Relaxed point defects in ZrHf2O6 (P-31m)

Each is one defect in a periodic cell, named by the atoms that it adds and removes. Nearby atoms may have rearranged, and its site needn't be the most stable one. Unless it was free, the lattice is the bulk crystal's, which may come from another functional.

One O vacancy (Hf16O47Zr8, charge +1, atomic moments summing to 0.5 μB), loosely relaxed in r2SCAN:
71
Lattice="-2.6672 4.6198 -9.1 2.6672 -4.6198 -9.1 -10.669 0 0" pbc="T T T"
Zr -5.337 0.002 -18.187
O -3.552 0.002 -17.009
O -9.764 -1.484 -14.897
O -9.759 1.494 -14.901
O -4.434 -1.558 -14.841
O -7.104 0 -14.821
O -1.781 0.003 -14.837
O -4.433 1.558 -14.841
Zr -5.3 -0.018 -13.645
Zr -0.014 0.023 -13.644
O -6.226 -1.545 -12.451
O -0.912 -1.535 -12.476
O -8.898 -0.006 -12.46
O -6.242 1.528 -12.472
O -11.561 1.554 -12.457
O -3.551 0.013 -12.45
Hf -5.349 -3.077 -11.355
Hf -0.024 -3.062 -11.439
Hf -8.009 -1.542 -11.377
Hf -8.017 1.535 -11.372
Hf -2.665 1.547 -11.356
Hf -10.67 3.089 -11.364
Hf -5.381 3.059 -11.429
Hf -2.683 -1.532 -11.35
O -7.129 -3.095 -10.275
O -1.776 -3.077 -10.31
O 0.878 -1.552 -10.307
O -4.448 -1.538 -10.285
O -7.122 -0.005 -10.289
O -1.781 0.006 -10.285
O -9.783 1.543 -10.291
O -4.452 1.556 -10.304
O -7.12 3.079 -10.306
O -1.792 3.102 -10.274
Zr -10.656 0.003 -9.112
Zr -5.33 0.002 -9.112
O -3.552 -3.068 -7.895
O 1.77 -3.097 -7.934
O -6.194 -1.578 -7.908
O -0.873 -1.542 -7.911
O -8.871 -0.01 -7.921
O -3.538 0.017 -7.914
O -6.204 1.547 -7.918
O -11.528 1.58 -7.906
O -8.891 3.074 -7.894
O -3.565 3.097 -7.93
Hf -7.991 -1.572 -6.871
Hf -7.96 1.519 -6.86
Hf -2.651 1.571 -6.86
Hf 0.002 -3.088 -6.816
Hf -2.629 -1.509 -6.844
Hf -5.328 3.09 -6.815
Hf -5.261 -3.02 -6.729
Hf -10.61 3.027 -6.726
O -9.756 -1.549 -5.75
O -7.101 -0.028 -5.77
O -1.758 0.03 -5.763
O -4.408 -1.535 -5.719
O -9.734 1.54 -5.726
O -4.427 1.553 -5.749
Zr -5.362 0.044 -4.54
Zr 0.008 -0.039 -4.541
O -6.239 -1.541 -3.361
O -0.893 -1.537 -3.356
O -8.886 0.004 -3.352
O -3.56 0 -3.39
O -6.238 1.546 -3.352
O -0.889 1.537 -3.369
O -7.141 0.004 -1.16
O -1.836 -0.003 -1.213
Zr -0.176 0.001 -0.109

One Hf vacancy (Hf15O48Zr8, charge -4), loosely relaxed in r2SCAN:
71
Lattice="-2.6672 4.6198 -9.1 2.6672 -4.6198 -9.1 -10.669 0 0" pbc="T T T"
Zr -0.008 0.005 -18.161
Zr -5.34 -0.003 -18.114
O -8.874 -0.001 -17.015
O -3.565 0.037 -16.994
O -4.481 -1.554 -14.851
O -7.105 0.031 -14.852
O -4.417 1.512 -14.852
O -9.751 -1.571 -14.838
O -1.787 -0.004 -14.833
O -9.73 1.365 -14.724
Zr -10.648 0.007 -13.683
Zr -5.339 -0.006 -13.731
O -3.551 -0.008 -12.479
O -6.23 1.541 -12.465
O -0.895 1.536 -12.474
O -0.897 -1.585 -12.437
O -6.236 -1.546 -12.445
O -8.872 -0.024 -12.412
Hf -5.317 -3.072 -11.373
Hf -2.653 -1.532 -11.373
Hf -8.001 1.539 -11.374
Hf -2.672 1.543 -11.4
Hf -10.679 3.085 -11.417
Hf -5.347 3.073 -11.373
Hf 0.001 -3.089 -11.346
Hf -8.001 -1.551 -11.329
O -7.087 -3.089 -10.291
O -1.782 -3.07 -10.267
O -4.428 -1.538 -10.316
O 0.884 -1.545 -10.272
O -7.109 0.016 -10.294
O -1.819 0.014 -10.309
O -9.79 1.568 -10.335
O -4.417 1.568 -10.309
O -12.424 3.043 -10.325
O -7.116 3.073 -10.282
Zr -10.65 0.015 -9.064
Zr -5.336 -0.017 -9.06
O 1.748 -3.255 -8.014
O -6.065 -1.485 -8.015
O -9.016 0.131 -8.024
O -3.585 -3.105 -7.895
O -0.895 -1.546 -7.912
O -3.516 -0.011 -7.905
O -11.569 1.579 -7.908
O -6.226 1.554 -7.915
O -8.859 3.07 -7.893
O -3.581 3.05 -7.906
Hf -5.555 -2.947 -6.826
Hf 0.232 -2.944 -6.821
Hf -2.666 -1.615 -6.822
Hf -7.995 1.28 -6.82
Hf -2.665 1.539 -6.823
Hf -10.608 3.115 -6.823
Hf -5.398 3.118 -6.826
O -4.435 -1.55 -5.732
O -1.815 -0.009 -5.739
O -9.772 1.554 -5.733
O -4.434 1.578 -5.742
O 0.727 -1.479 -5.631
O -6.984 0.11 -5.63
Zr -5.349 0.007 -4.586
Zr 0.002 -0.012 -4.586
O -6.208 -1.547 -3.352
O -8.885 0.025 -3.355
O -0.919 -1.538 -3.346
O -3.519 0.01 -3.338
O -11.577 1.576 -3.321
O -6.211 1.553 -3.33
O -7.122 -0.011 -1.201
O -1.789 -0.029 -1.199

One Zr vacancy (Hf16O48Zr7, charge -4), loosely relaxed in r2SCAN:
71
Lattice="-2.6672 4.6198 -9.1 2.6672 -4.6198 -9.1 -10.669 0 0" pbc="T T T"
O -8.592 -0.008 -17.025
O -3.602 0.004 -16.985
O 0.889 -1.539 -14.885
O -1.754 -0.007 -14.902
O -9.786 1.516 -14.904
O -4.451 -1.548 -14.829
O -7.095 -0.001 -14.816
O -4.443 1.562 -14.816
Zr -5.329 0 -13.657
Zr 0.004 -0.008 -13.667
O -6.212 -1.53 -12.496
O -0.9 -1.537 -12.506
O -8.888 0.011 -12.507
O -3.535 -0.015 -12.498
O -6.229 1.535 -12.483
O -0.875 1.516 -12.522
Hf -2.667 -1.543 -11.436
Hf -7.997 1.537 -11.437
Hf -5.364 -3.073 -11.33
Hf 0.009 -3.114 -11.336
Hf -7.979 -1.566 -11.334
Hf -2.639 1.554 -11.341
Hf -10.697 3.064 -11.34
Hf -5.328 3.108 -11.329
O -1.812 -3.062 -10.305
O -6.967 -2.825 -10.287
O -4.407 -1.516 -10.303
O 0.866 -1.5 -10.33
O -7.111 0.038 -10.304
O -1.77 -0.049 -10.307
O -9.741 1.509 -10.308
O -4.461 1.495 -10.328
O -1.622 2.808 -10.29
O -7.153 3.058 -10.302
Zr -5.333 -0.005 -9.106
Zr 0.002 -0.004 -9.106
O -3.513 -3.064 -7.911
O 1.626 -2.816 -7.922
O -6.206 -1.5 -7.885
O -0.925 -1.516 -7.903
O -8.894 0.043 -7.904
O -3.555 -0.044 -7.908
O -6.258 1.51 -7.911
O -0.862 1.493 -7.882
O -3.699 2.819 -7.924
O -8.854 3.056 -7.908
Hf -5.338 -3.114 -6.884
Hf 0.033 -3.071 -6.872
Hf -8.028 -1.564 -6.871
Hf -2.688 1.557 -6.877
Hf -10.675 3.107 -6.876
Hf -5.306 3.068 -6.883
Hf -2.67 -1.544 -6.776
Hf -7.998 1.539 -6.777
O -4.437 -1.54 -5.729
O 0.879 -1.523 -5.689
O -7.132 0.008 -5.716
O -1.776 -0.019 -5.705
O -9.766 1.53 -5.706
O -4.454 1.525 -5.718
Zr -5.337 -0.004 -4.557
Zr -0.001 0.001 -4.543
O -6.222 -1.567 -3.397
O -3.572 -0.005 -3.397
O -6.216 1.543 -3.383
O -0.879 -1.524 -3.308
O -8.911 -0.001 -3.309
O -0.884 1.532 -3.326
O -7.064 -0.009 -1.228
O -2.073 0.001 -1.186
Zr -5.333 -0.003 -0.006

One interstitial O atom (Hf16O49Zr8, charge -1, atomic moments summing to 0.9 μB), loosely relaxed in r2SCAN:
73
Lattice="-2.6672 4.6198 -9.1 2.6672 -4.6198 -9.1 -10.669 0 0" pbc="T T T"
O -8.923 -0.019 -17.045
O -3.521 -0.034 -17.01
O -4.459 -1.56 -14.852
O -9.77 -1.547 -14.872
O -7.119 0.033 -14.904
O -1.757 -0.04 -14.856
O -9.736 1.511 -14.885
O -4.433 1.521 -14.799
Zr -10.619 0.02 -13.691
Zr -5.392 -0.039 -13.678
O -3.469 0.043 -12.611
O -0.78 -1.581 -12.544
O -8.878 -0.007 -12.466
O -6.243 1.501 -12.458
O -11.524 1.564 -12.49
O -6.23 -1.567 -12.415
Hf -2.587 -1.556 -11.617
Hf 0.003 -3.132 -11.367
Hf -8.035 -1.557 -11.396
Hf -2.662 1.502 -11.389
Hf -5.332 3.017 -11.398
Hf -10.687 3.1 -11.372
Hf -8.013 1.516 -11.335
Hf -5.313 -3.008 -11.155
O -4.254 -1.266 -10.582
O -1.721 -0.034 -10.38
O -7.262 -3.167 -10.349
O -1.789 -3.066 -10.349
O 0.873 -1.575 -10.294
O -7.133 -0.051 -10.277
O -9.783 1.529 -10.284
O -4.426 1.52 -10.317
O -7.095 3.04 -10.288
O -1.782 3.049 -10.283
O -5.322 -2.298 -9.112
Zr -5.31 -0.124 -9.106
Zr -0.03 -0.036 -9.103
Zr -7.949 4.607 -9.106
Zr -2.721 4.58 -9.101
O 1.767 -3.081 -7.866
O -0.889 -1.575 -7.886
O -8.958 -0.031 -7.854
O -3.53 -0.047 -7.905
O -6.233 1.518 -7.902
O -0.897 1.529 -7.916
O -3.578 3.027 -7.912
O -8.887 3.055 -7.928
O -3.397 -3.162 -7.845
O -6.404 -1.267 -7.646
Hf -5.337 -3 -7.067
Hf -8.007 1.5 -6.856
Hf -0.027 -3.134 -6.808
Hf -2.648 1.517 -6.825
Hf -5.342 3.013 -6.819
Hf -10.658 3.106 -6.835
Hf -8.103 -1.563 -6.668
Hf -2.643 -1.553 -6.748
O -4.463 -1.571 -5.783
O 0.798 -1.572 -5.66
O -1.776 -0.001 -5.719
O -4.448 1.502 -5.732
O -9.792 1.57 -5.736
O -7.225 0.026 -5.615
Zr -10.626 0.036 -4.497
Zr -5.377 -0.049 -4.548
O -3.573 -0.038 -3.365
O -0.924 1.537 -3.386
O -6.228 -1.576 -3.346
O -0.885 -1.532 -3.337
O -8.889 0.046 -3.281
O -6.25 1.49 -3.346
O -7.075 -0.027 -1.171
O -1.824 -0.038 -1.183

One interstitial Hf atom (Hf17O48Zr8, charge +4), loosely relaxed in r2SCAN:
73
Lattice="-2.6672 4.6198 -9.1 2.6672 -4.6198 -9.1 -10.669 0 0" pbc="T T T"
O -3.488 0.055 -16.988
O -8.796 -0.132 -16.909
O -4.446 -1.501 -14.855
O -1.789 -0.012 -14.819
O -9.784 1.543 -14.85
O -4.431 1.598 -14.789
O 0.812 -1.574 -14.742
O -7.079 0.126 -14.684
Zr -0.042 -0.008 -13.638
Zr -5.232 0.055 -13.574
O -6.219 -1.52 -12.45
O -0.917 -1.52 -12.453
O -0.97 1.516 -12.53
O -8.905 0.016 -12.423
O -3.51 0.058 -12.393
O -6.209 1.56 -12.402
Hf -10.632 3.121 -12.009
Hf 0.022 -3.054 -11.51
Hf -5.329 -3.048 -11.369
Hf -2.679 -1.513 -11.353
Hf -7.981 1.561 -11.362
Hf -5.344 3.077 -11.352
Hf -7.963 -1.512 -11.347
Hf -2.646 1.565 -11.255
O -9.865 1.714 -10.366
O -7.101 -3.076 -10.264
O -1.709 -3.027 -10.289
O 0.91 -1.58 -10.288
O -4.445 -1.543 -10.276
O -7.136 0.036 -10.265
O -12.288 3.142 -10.304
O -7.131 3.124 -10.264
O -1.736 0.018 -10.238
O -4.422 1.581 -10.24
Zr -2.421 -4.464 -9.085
Zr 2.459 -4.458 -9.101
Zr 0.027 -0.243 -9.078
Zr -5.339 0.01 -9.088
Hf -10.642 3.111 -9.083
O -3.54 -3.098 -7.912
O 1.742 -3.021 -7.888
O -6.216 -1.556 -7.91
O -0.872 -1.577 -7.882
O -8.893 0.03 -7.912
O -3.52 0.023 -7.936
O -6.237 1.563 -7.899
O -11.436 1.676 -7.859
O -3.535 3.129 -7.936
O -9.044 3.117 -7.808
Hf -2.649 1.569 -6.919
Hf -5.317 -3.051 -6.81
Hf -7.968 -1.502 -6.832
Hf -2.689 -1.528 -6.826
Hf -7.985 1.552 -6.806
Hf -5.328 3.081 -6.821
Hf 0.022 -3.054 -6.667
Hf -10.633 3.107 -6.171
O -4.431 -1.513 -5.773
O -1.766 0.036 -5.799
O -4.385 1.576 -5.781
O -9.726 -1.522 -5.677
O -7.106 0.016 -5.727
O -9.709 1.48 -5.635
Zr -5.249 0.082 -4.604
Zr -0.098 -0.044 -4.538
O -6.106 -1.552 -3.493
O -3.512 0.005 -3.388
O -8.919 0.111 -3.44
O -11.528 1.6 -3.401
O -0.863 -1.527 -3.278
O -6.202 1.542 -3.32
O -7.174 -0.133 -1.27
O -1.815 0.056 -1.195

One interstitial Hf atom (Hf17O48Zr8, charge +3, atomic moments summing to 0.8 μB), loosely relaxed in r2SCAN:
73
Lattice="-2.6672 4.6198 -9.1 2.6672 -4.6198 -9.1 -10.669 0 0" pbc="T T T"
O -3.492 0.051 -16.992
O -8.83 -0.08 -16.943
O -4.438 -1.502 -14.85
O -9.785 1.544 -14.852
O -1.786 -0.005 -14.824
O -4.43 1.593 -14.797
O 0.82 -1.568 -14.749
O -7.085 0.109 -14.696
Zr -0.037 -0.006 -13.637
Zr -5.244 0.051 -13.585
O -0.91 -1.523 -12.451
O -0.961 1.517 -12.526
O -6.207 -1.519 -12.443
O -8.904 0.016 -12.425
O -3.516 0.05 -12.398
O -6.208 1.562 -12.41
Hf -10.643 3.112 -11.896
Hf 0.019 -3.055 -11.477
Hf -5.318 -3.048 -11.364
Hf -7.969 -1.517 -11.363
Hf -7.981 1.555 -11.365
Hf -5.345 3.081 -11.35
Hf -2.667 -1.513 -11.35
Hf -2.653 1.565 -11.271
O -7.094 -3.072 -10.272
O -1.715 -3.028 -10.284
O -9.754 -1.577 -10.285
O -4.436 -1.535 -10.273
O -7.127 0.024 -10.273
O -9.832 1.654 -10.333
O -12.335 3.139 -10.295
O -7.13 3.114 -10.271
O -1.738 0.023 -10.248
O -4.43 1.575 -10.247
Zr -2.467 -4.491 -9.087
Zr 2.494 -4.468 -9.093
Zr 0.032 -0.205 -9.083
Zr -5.344 0.01 -9.087
Hf -10.648 3.107 -9.088
O -3.546 -3.092 -7.905
O -8.922 -3.015 -7.89
O -0.877 -1.572 -7.887
O -6.221 -1.543 -7.9
O -8.889 0.034 -7.904
O -3.531 0.017 -7.928
O -11.464 1.631 -7.88
O -6.227 1.569 -7.902
O -3.529 3.126 -7.928
O -8.981 3.128 -7.839
Hf -2.652 1.562 -6.905
Hf -5.322 -3.049 -6.81
Hf -7.979 -1.499 -6.813
Hf -2.684 -1.529 -6.825
Hf -7.979 1.556 -6.812
Hf -5.323 3.088 -6.824
Hf 0.019 -3.054 -6.699
Hf -10.643 3.109 -6.28
O -4.43 -1.516 -5.764
O -1.768 0.033 -5.788
O -4.394 1.571 -5.777
O -9.742 -1.52 -5.688
O -7.098 0.026 -5.731
O -9.714 1.498 -5.645
Zr -5.258 0.073 -4.59
Zr -0.082 -0.033 -4.538
O -6.127 -1.551 -3.479
O -3.515 0.008 -3.379
O -8.908 0.101 -3.43
O -11.533 1.586 -3.388
O -0.869 -1.525 -3.288
O -6.198 1.549 -3.326
O -7.128 -0.08 -1.236
O -1.812 0.049 -1.189

One interstitial Zr atom (Hf16O48Zr9, charge +4), loosely relaxed in r2SCAN:
73
Lattice="-2.6672 4.6198 -9.1 2.6672 -4.6198 -9.1 -10.669 0 0" pbc="T T T"
O -3.509 -0.037 -16.996
O -8.84 0.14 -16.907
O 0.877 -1.527 -14.865
O -4.453 1.549 -14.91
O -4.464 -1.579 -14.789
O -1.809 0.016 -14.806
O -7.073 -0.093 -14.747
O -9.883 1.574 -14.698
Zr -5.217 0.068 -13.654
Zr -0.076 -0.064 -13.59
O -6.284 -1.459 -12.561
O -8.886 0.006 -12.469
O -6.263 1.542 -12.517
O -0.934 -1.555 -12.41
O -3.551 -0.013 -12.396
O -0.891 1.534 -12.42
Hf -5.354 -3.083 -12.031
Hf -5.343 3.075 -11.526
Hf 0.004 -3.061 -11.365
Hf -8.009 -1.53 -11.391
Hf -8.019 1.517 -11.363
Hf -2.633 1.548 -11.364
Hf -10.673 3.072 -11.388
Hf -2.67 -1.546 -11.274
O -6.959 -3.104 -10.405
O -4.555 -1.646 -10.352
O -1.791 -3.108 -10.25
O -9.755 -1.542 -10.293
O -7.095 -0.012 -10.28
O -1.801 0 -10.255
O -9.773 1.576 -10.285
O -4.451 1.601 -10.31
O -7.063 3.036 -10.302
O -12.449 3.12 -10.28
Zr -5.355 -3.093 -9.102
Zr -10.649 0.012 -9.104
Zr -5.35 0.269 -9.111
Zr -7.78 4.469 -9.095
Zr -2.903 4.481 -9.101
O -0.899 -1.561 -7.952
O -3.586 0.002 -7.954
O -8.858 -3.1 -7.926
O -3.703 -3.123 -7.853
O -8.857 -0.014 -7.924
O -11.547 1.562 -7.914
O -6.235 1.604 -7.903
O -3.616 3.046 -7.903
O -8.893 3.097 -7.925
O -6.13 -1.671 -7.807
Hf -2.673 -1.542 -6.932
Hf 0.024 -3.057 -6.845
Hf -8.009 -1.538 -6.82
Hf -8.029 1.531 -6.843
Hf -2.647 1.533 -6.839
Hf -10.667 3.068 -6.816
Hf -5.344 3.074 -6.679
Hf -5.348 -3.095 -6.176
O 0.883 -1.541 -5.788
O -7.091 0.01 -5.758
O -1.813 -0.034 -5.796
O -4.346 -1.491 -5.653
O -9.772 1.54 -5.739
O -4.406 1.54 -5.738
Zr -5.277 0.033 -4.553
Zr -0.093 -0.036 -4.617
O -8.912 -0.106 -3.51
O -6.13 1.598 -3.452
O -0.891 -1.576 -3.401
O -3.536 0.033 -3.368
O -6.203 -1.53 -3.347
O -0.883 1.522 -3.34
O -7.176 0.142 -1.295
O -1.835 -0.035 -1.202

One interstitial Zr atom (Hf16O48Zr9, charge +3, atomic moments summing to 0.8 μB), loosely relaxed in r2SCAN:
73
Lattice="-2.6672 4.6198 -9.1 2.6672 -4.6198 -9.1 -10.669 0 0" pbc="T T T"
O -3.508 -0.028 -17.001
O -8.887 0.083 -16.938
O 0.875 -1.536 -14.859
O -4.445 1.548 -14.894
O -4.458 -1.563 -14.805
O -7.087 -0.078 -14.76
O -1.802 0.012 -14.814
O -9.863 1.572 -14.717
Zr -5.24 0.054 -13.653
Zr -0.061 -0.054 -13.601
O -6.278 -1.481 -12.547
O -8.892 -0.004 -12.463
O -6.248 1.539 -12.501
O -0.927 -1.55 -12.418
O -3.549 -0.006 -12.412
O -0.89 1.535 -12.429
Hf -5.349 -3.088 -11.904
Hf -5.342 3.076 -11.496
Hf -0.001 -3.067 -11.368
Hf -8.015 -1.539 -11.383
Hf -8.011 1.517 -11.377
Hf -2.637 1.55 -11.367
Hf -10.665 3.067 -11.384
Hf -2.67 -1.537 -11.291
O -7.037 -3.118 -10.369
O -1.794 -3.102 -10.264
O -4.523 -1.58 -10.329
O -9.766 -1.547 -10.291
O -7.102 -0.016 -10.287
O -1.792 0.005 -10.264
O -9.769 1.561 -10.291
O -4.444 1.595 -10.305
O -7.068 3.034 -10.301
O -12.442 3.112 -10.287
Zr -5.342 -3.086 -9.103
Zr -10.648 0.011 -9.103
Zr -5.353 0.229 -9.107
Zr -7.812 4.487 -9.099
Zr -2.86 4.508 -9.103
O -8.86 -3.092 -7.92
O -3.629 -3.128 -7.877
O -0.891 -1.556 -7.942
O -8.866 -0.001 -7.917
O -3.583 -0.004 -7.942
O -11.555 1.554 -7.915
O -6.239 1.6 -7.905
O -3.608 3.046 -7.907
O -8.899 3.095 -7.918
O -6.163 -1.602 -7.841
Hf -2.665 -1.545 -6.914
Hf 0.025 -3.061 -6.84
Hf -8.012 -1.529 -6.823
Hf -8.025 1.54 -6.828
Hf -2.656 1.531 -6.839
Hf -10.675 3.068 -6.823
Hf -5.341 3.076 -6.71
Hf -5.348 -3.09 -6.302
O 0.884 -1.54 -5.778
O -7.096 0.012 -5.758
O -1.805 -0.029 -5.788
O -4.361 -1.5 -5.663
O -9.784 1.54 -5.744
O -4.415 1.54 -5.74
Zr -5.291 0.025 -4.553
Zr -0.077 -0.027 -4.605
O -8.904 -0.089 -3.49
O -0.89 -1.569 -3.392
O -3.541 0.025 -3.367
O -6.146 1.592 -3.442
O -6.204 -1.533 -3.348
O -0.892 1.525 -3.347
O -7.134 0.081 -1.264
O -1.832 -0.03 -1.199

O in place of one Hf atom (Hf15O49Zr8, charge -2), loosely relaxed in r2SCAN:
72
Lattice="-2.6672 4.6198 -9.1 2.6672 -4.6198 -9.1 -10.669 0 0" pbc="T T T"
Zr -5.382 -0.017 -18.136
O -8.852 -0.015 -17.032
O -3.56 0.031 -17.001
O -7.092 0.021 -14.865
O -1.778 0.019 -14.862
O -4.385 1.512 -14.856
O -9.731 -1.593 -14.84
O -4.454 -1.558 -14.841
O -9.738 1.356 -14.751
Zr -10.623 -0.01 -13.695
Zr -5.366 0.022 -13.716
O -3.55 -0.028 -12.513
O -6.233 1.532 -12.469
O -0.885 1.527 -12.507
O -0.89 -1.587 -12.415
O -6.255 -1.538 -12.42
O -8.87 -0.025 -12.396
Hf -2.69 1.545 -11.492
Hf -5.333 -3.073 -11.365
Hf -2.691 -1.564 -11.434
Hf -7.998 1.542 -11.37
Hf -10.68 3.072 -11.446
Hf -5.346 3.085 -11.384
Hf -0.026 -3.076 -11.272
Hf -7.993 -1.505 -11.254
O -4.403 1.567 -10.356
O -7.096 -3.098 -10.289
O -1.799 -3.073 -10.257
O -4.432 -1.539 -10.322
O -1.849 0.005 -10.325
O -9.795 1.528 -10.289
O -1.745 2.974 -10.35
O -7.098 3.081 -10.298
O 0.869 -1.514 -10.218
O -7.134 0.04 -10.233
Zr -0.185 0.041 -9.182
Zr -5.297 -0.012 -9.05
Zr -13.283 4.537 -9.116
O 1.695 -3.426 -8.111
O -6.068 -1.472 -8.017
O -3.579 -3.121 -7.894
O -0.899 -1.538 -7.934
O -3.494 -0.025 -7.901
O -11.547 1.558 -7.914
O -6.233 1.553 -7.894
O -8.852 3.003 -7.901
O -3.566 2.99 -7.925
O -9.146 -0.041 -7.731
Hf 0.187 -3.035 -6.972
O -8.929 -1.211 -6.894
Hf -5.56 -2.944 -6.843
Hf -2.667 -1.638 -6.811
Hf -2.653 1.518 -6.81
Hf -10.608 3.124 -6.83
Hf -5.327 3.109 -6.838
Hf -7.901 1.41 -6.679
O -4.429 -1.562 -5.729
O 0.781 -1.381 -5.749
O -1.785 -0.02 -5.723
O -9.764 1.562 -5.693
O -4.412 1.581 -5.733
O -6.956 0.148 -5.58
Zr -5.305 -0.014 -4.568
Zr -10.764 0.191 -4.469
O -0.88 -1.524 -3.429
O -6.205 -1.561 -3.349
O -8.921 0.011 -3.35
O -3.498 0.037 -3.338
O -6.226 1.527 -3.325
O -11.589 1.623 -3.301
O -1.753 -0.05 -1.253
O -7.132 -0.034 -1.201

O in place of one Hf atom (Hf15O49Zr8, charge -4), loosely relaxed in r2SCAN:
72
Lattice="-2.6672 4.6198 -9.1 2.6672 -4.6198 -9.1 -10.669 0 0" pbc="T T T"
Zr -5.345 -0.007 -18.139
O -8.878 0.009 -17.028
O -3.531 0.061 -17
O -9.742 -1.58 -14.853
O -4.469 -1.552 -14.87
O -7.104 0.048 -14.861
O -1.774 -0.026 -14.86
O -4.425 1.514 -14.877
O -9.744 1.372 -14.726
Zr -10.655 -0.007 -13.699
Zr -5.333 0.007 -13.748
O -6.216 -1.549 -12.466
O -3.54 -0.005 -12.491
O -6.223 1.54 -12.471
O -0.887 -1.598 -12.446
O -8.859 -0.038 -12.432
O -0.86 1.459 -12.409
Hf -5.304 -3.072 -11.393
Hf 0.014 -3.108 -11.362
Hf -7.981 -1.558 -11.362
Hf -2.65 -1.533 -11.382
Hf -8.003 1.526 -11.383
Hf -2.671 1.54 -11.399
Hf -10.668 3.075 -11.443
Hf -5.344 3.07 -11.371
O -9.787 1.57 -10.361
O -7.078 -3.102 -10.317
O -1.766 -3.079 -10.294
O -9.765 -1.56 -10.297
O -4.423 -1.546 -10.327
O -7.091 -0.002 -10.325
O -1.823 0.002 -10.3
O -4.415 1.559 -10.309
O -12.408 3.045 -10.338
O -7.12 3.067 -10.288
Zr -10.644 0.023 -9.092
Zr -5.343 -0.018 -9.066
Zr -2.662 4.612 -9.088
O -8.962 0.264 -8.163
O 1.763 -3.272 -8.024
O -0.92 -1.577 -7.956
O -6.074 -1.49 -8.027
O -3.596 -3.111 -7.924
O -3.516 -0.012 -7.913
O -11.55 1.569 -7.915
O -6.22 1.554 -7.926
O -3.562 3.032 -7.927
O -8.845 3.103 -7.901
Hf 0.222 -2.964 -6.888
Hf -2.681 -1.632 -6.861
Hf -5.571 -2.946 -6.827
Hf -7.992 1.283 -6.809
Hf -2.651 1.536 -6.84
Hf -10.592 3.131 -6.84
Hf -5.384 3.11 -6.838
O -9.613 -0.957 -6.284
O -1.771 -0.042 -5.762
O -4.409 1.577 -5.751
O -4.433 -1.554 -5.748
O -6.943 0.116 -5.65
O -9.754 1.628 -5.72
O 0.73 -1.917 -5.158
Zr -10.661 -0.003 -4.622
Zr -5.325 0.002 -4.596
O -6.196 -1.554 -3.371
O -8.867 0.019 -3.396
O -3.505 0 -3.358
O -11.544 1.534 -3.36
O -0.927 -1.527 -3.312
O -6.199 1.55 -3.346
O -7.112 -0.018 -1.222
O -1.791 -0.027 -1.193

O in place of one Hf atom (Hf15O49Zr8, charge -6), loosely relaxed in r2SCAN:
72
Lattice="-2.6672 4.6198 -9.1 2.6672 -4.6198 -9.1 -10.669 0 0" pbc="T T T"
Zr -5.337 0.014 -18.109
O -8.899 0.04 -17.003
O -3.569 -0.025 -16.969
O -4.505 -1.589 -14.866
O -9.759 -1.565 -14.815
O -1.769 -0.105 -14.819
O -7.132 0.09 -14.828
O -4.481 1.448 -14.847
O -9.736 1.373 -14.684
Zr -5.382 -0.011 -13.675
Zr -10.647 0.005 -13.63
O -6.195 -1.615 -12.484
O -0.913 1.482 -12.471
O -0.859 -1.603 -12.409
O -3.552 -0.044 -12.45
O -6.287 1.472 -12.397
O -8.893 -0.009 -12.294
Hf -10.675 3.081 -11.517
Hf -5.283 -3.09 -11.378
Hf -7.982 -1.624 -11.423
Hf -2.68 1.556 -11.382
Hf -5.388 3.005 -11.445
Hf 0.045 -3.141 -11.345
Hf -2.603 -1.522 -11.327
Hf -8.085 1.41 -10.92
O -6.863 -0.158 -10.429
O -10.048 1.588 -10.369
O -12.447 3.091 -10.374
O -7.071 -3.135 -10.321
O -1.754 -3.101 -10.26
O -4.381 -1.605 -10.289
O -1.812 -0.001 -10.265
O -4.417 1.556 -10.285
O -9.711 -1.611 -10.234
O -7.128 3.061 -10.209
Zr -5.291 -0.045 -9.065
Zr -2.697 4.595 -9.082
Zr -10.473 0.017 -8.885
O -8.506 0.691 -8.896
O 1.754 -3.282 -7.99
O -6.085 -1.485 -8
O -3.608 -3.102 -7.899
O -0.915 -1.661 -7.902
O -3.479 -0.033 -7.891
O -6.166 1.506 -7.917
O -11.548 1.619 -7.89
O -3.565 3.02 -7.903
O -8.887 3.129 -7.884
O -9.669 -0.133 -6.994
Hf -8.1 1.235 -6.959
Hf 0.209 -3.055 -6.809
Hf -5.576 -2.929 -6.802
Hf -2.651 -1.645 -6.818
Hf -2.656 1.539 -6.819
Hf -5.435 3.025 -6.768
Hf -10.624 3.172 -6.791
O -1.765 -0.036 -5.769
O -4.434 -1.547 -5.724
O -6.986 0.134 -5.692
O -4.405 1.526 -5.718
O -9.719 1.796 -5.635
O 0.644 -1.882 -5.341
Zr -10.501 -0.056 -4.888
Zr -5.408 -0.049 -4.557
O -8.859 0.034 -3.455
O -0.897 1.525 -3.371
O -6.167 -1.599 -3.273
O -0.986 -1.593 -3.336
O -3.542 -0.011 -3.334
O -6.176 1.533 -3.324
O -1.805 -0.07 -1.189
O -7.129 -0.036 -1.214
